Relaxed structures: P6422 TaSi2(0001) on Pm-3m BaMoO3(111)

4 cells of TaSi2(0001) on 3 of BaMoO3(111), with [2-1-10] along [1-21]; the film is strained by +3.5% and +3.5% in the plane and −1.2% along its normal. The learned potential PET-MAD placed the film on the substrate, for up to three pairs of terminations. DFT then relaxed up to 6 Å on each side of the interface, with the rest of the substrate held and the rest of the film rigid, and the same atoms of each slab alone.

The interface (15 Ba, 15 Mo, 45 O, 48 Si and 24 Ta atoms), relaxed in r2SCAN+rVV10:
147
Lattice="0 9.8713 0 -8.5488 -4.9356 0 0 0 38.4" pbc="T T F"
Ba -5.7 -3.288 7.592
Ba -2.851 1.648 7.592
Ba -0.001 6.583 7.592
O -7.062 -0.785 7.743
O -4.34 -0.785 7.747
O -1.363 -0.785 7.743
O -5.699 1.573 7.74
O 0.001 1.573 7.74
O -7.19 4.151 7.747
O -4.213 4.15 7.743
O -1.49 4.151 7.747
O -2.849 6.508 7.74
Mo -5.702 0.003 8.617
Mo -0.003 0.003 8.617
Mo -2.853 4.939 8.617
Ba -2.851 -1.644 9.854
Ba -5.701 3.291 9.854
Ba -0.002 3.291 9.854
O -7.11 -4.103 9.954
O -5.702 -1.663 9.954
O -7.138 0.833 9.953
O -4.26 0.833 9.954
O -1.439 0.833 9.953
O -2.852 3.273 9.954
O -4.288 5.769 9.953
O -1.411 5.768 9.954
O -0.003 8.208 9.954
Mo -5.7 -3.289 11.117
Mo -2.85 1.647 11.117
Mo -0.001 6.582 11.117
O -7.124 -2.468 12.248
O -4.274 -2.468 12.248
Ba -5.699 0 12.248
O -2.85 0 12.248
Ba 0 0 12.248
O -7.124 2.468 12.248
O -4.274 2.468 12.248
O -1.425 2.468 12.248
O -5.699 4.936 12.248
Ba -2.85 4.936 12.248
O 0 4.936 12.248
O -1.425 7.404 12.248
Mo -8.543 -1.647 13.377
Mo -5.694 3.292 13.378
Mo -2.858 8.219 13.383
O -8.542 -3.292 14.52
O -7.119 4.113 14.519
O -1.431 9.037 14.537
Ba -5.693 -3.287 14.579
O -7.117 -0.827 14.556
O -4.28 -0.826 14.56
Ba -2.854 1.644 14.602
O -5.692 1.65 14.565
O -4.271 4.114 14.559
O -1.417 4.11 14.565
O -2.858 6.573 14.561
Ba -0.001 6.57 14.607
Mo -5.712 0.021 15.822
Mo -8.535 4.939 15.761
Mo -2.836 4.912 15.817
O -5.728 -1.636 16.842
O -7.122 0.821 16.801
O -4.28 0.772 16.843
O -1.36 0.828 16.757
O -8.507 3.336 16.776
O -2.842 3.285 16.808
O -7.159 5.735 16.752
O -4.279 5.715 16.849
O -1.47 5.777 16.839
Ba -5.702 3.273 16.93
Ba -0.012 3.3 16.94
Ba -2.831 8.234 16.875
Mo -5.618 6.622 18.019
Mo -2.822 1.556 18.171
Mo -0.085 6.681 18.206
Si -6.98 2.506 19.949
Si -7.228 -2.494 19.956
Si -3.016 -0.109 19.966
Si -1.346 2.534 19.952
Si -5.793 4.836 19.961
Si -1.657 7.308 19.967
Si -5.8 -0.213 20.113
Si -2.919 4.983 20.075
Ta -0.005 9.86 20.137
Ta -4.403 -2.539 20.192
Ta -8.482 0.022 20.191
Ta -4.188 2.538 20.181
Ta -2.164 -1.237 22.22
Si -3.645 1.124 22.229
Si -0.722 1.29 22.183
Si -7.918 3.588 22.18
Ta -6.483 6.121 22.23
Si -0.718 6.249 22.241
Si -7.915 -1.348 22.268
Si -4.995 -1.157 22.276
Ta -6.433 1.218 22.267
Ta -2.173 3.677 22.269
Si -4.973 3.772 22.256
Si -3.643 6.037 22.269
Si -7.931 -3.662 24.386
Ta -6.45 -1.253 24.42
Si -3.635 -1.19 24.4
Si -4.964 1.136 24.403
Ta -2.16 1.204 24.39
Si -7.925 1.28 24.407
Si -0.708 3.615 24.414
Ta -6.466 3.682 24.392
Si -3.657 3.742 24.408
Si -4.992 6.077 24.399
Ta -2.183 6.149 24.409
Si -0.699 8.556 24.381
Si -7.222 -2.491 26.566
Ta -4.316 -2.491 26.573
Si -5.681 -0.019 26.567
Si -2.948 -0.024 26.566
Ta -0.041 -0.023 26.573
Si -7.222 2.444 26.566
Ta -4.316 2.444 26.573
Si -1.407 2.449 26.567
Si -5.681 4.917 26.567
Si -2.948 4.912 26.566
Ta -0.041 4.912 26.573
Si -1.407 7.384 26.567
Ta -6.452 -3.723 28.72
Si -7.91 -1.314 28.709
Ta -2.177 -1.255 28.72
Si -4.988 -1.198 28.709
Ta -6.452 1.212 28.72
Si -3.636 1.154 28.709
Si -0.714 1.27 28.709
Si -7.91 3.622 28.709
Si -4.988 3.738 28.709
Ta -2.177 3.68 28.72
Si -3.636 6.09 28.709
Si -0.714 6.206 28.709
Ta -6.449 -1.254 30.757
Ta -2.174 1.214 30.757
Ta -6.449 3.682 30.757
Ta -2.174 6.15 30.757
Si -7.959 -3.756 30.879
Si -3.685 -1.288 30.879
Si -7.959 1.18 30.879
Si -4.945 1.257 30.874
Si -3.685 3.647 30.879
Si -0.67 3.725 30.874
Si -4.945 6.193 30.874
Si -0.67 8.661 30.874

The strained slab of P6422 TaSi2(0001) alone (48 Si and 24 Ta atoms), relaxed in r2SCAN+rVV10:
72
Lattice="0 9.8713 0 -8.5488 -4.9356 0 0 0 24" pbc="T T F"
Si -7.157 -2.355 6.535
Si -5.763 -0.177 6.534
Si -2.883 0.113 6.535
Si -1.488 2.291 6.534
Si -7.157 2.58 6.535
Si -5.763 4.759 6.534
Si -2.883 5.048 6.535
Si -1.488 7.226 6.534
Ta -4.323 2.435 6.721
Ta -0.049 4.903 6.721
Ta -4.323 7.371 6.721
Ta -0.049 9.838 6.721
Si -7.947 -1.369 8.747
Si -4.979 -1.169 8.747
Si -3.672 1.099 8.747
Ta -6.463 1.198 8.732
Si -0.705 1.299 8.747
Si -7.947 3.567 8.747
Ta -2.189 3.666 8.732
Si -4.979 3.767 8.747
Si -3.672 6.035 8.747
Ta -6.463 6.134 8.732
Si -0.705 6.234 8.747
Ta -2.189 8.602 8.732
Si -7.929 -3.673 10.906
Ta -6.463 -1.268 10.907
Si -3.655 -1.206 10.906
Si -4.997 1.136 10.905
Ta -2.188 1.199 10.907
Si -7.929 1.262 10.906
Si -0.722 3.604 10.905
Ta -6.463 3.667 10.907
Si -3.655 3.73 10.906
Si -4.997 6.071 10.905
Ta -2.188 6.135 10.907
Si -0.722 8.539 10.905
Si -7.233 -2.504 13.07
Si -5.692 -0.032 13.071
Si -2.958 -0.036 13.07
Si -7.233 2.432 13.07
Ta -4.326 2.432 13.077
Si -1.418 2.436 13.071
Si -5.692 4.904 13.071
Si -2.958 4.899 13.07
Ta -0.052 4.9 13.077
Ta -4.326 7.367 13.077
Si -1.418 7.372 13.071
Ta -0.052 9.835 13.077
Si -7.921 -1.326 15.213
Si -4.999 -1.21 15.213
Si -3.647 1.141 15.213
Ta -6.462 1.2 15.224
Si -0.724 1.258 15.213
Si -7.921 3.609 15.213
Si -4.999 3.725 15.213
Ta -2.188 3.668 15.224
Ta -6.462 6.135 15.224
Si -3.647 6.077 15.213
Si -0.724 6.193 15.213
Ta -2.188 8.603 15.224
Ta -6.459 -1.266 17.261
Ta -2.185 1.201 17.261
Ta -6.459 3.669 17.261
Ta -2.185 6.137 17.261
Si -7.97 -3.769 17.383
Si -3.695 -1.301 17.383
Si -7.97 1.167 17.383
Si -4.955 1.244 17.378
Si -3.695 3.635 17.383
Si -0.681 3.712 17.378
Si -4.955 6.18 17.378
Si -0.681 8.648 17.378
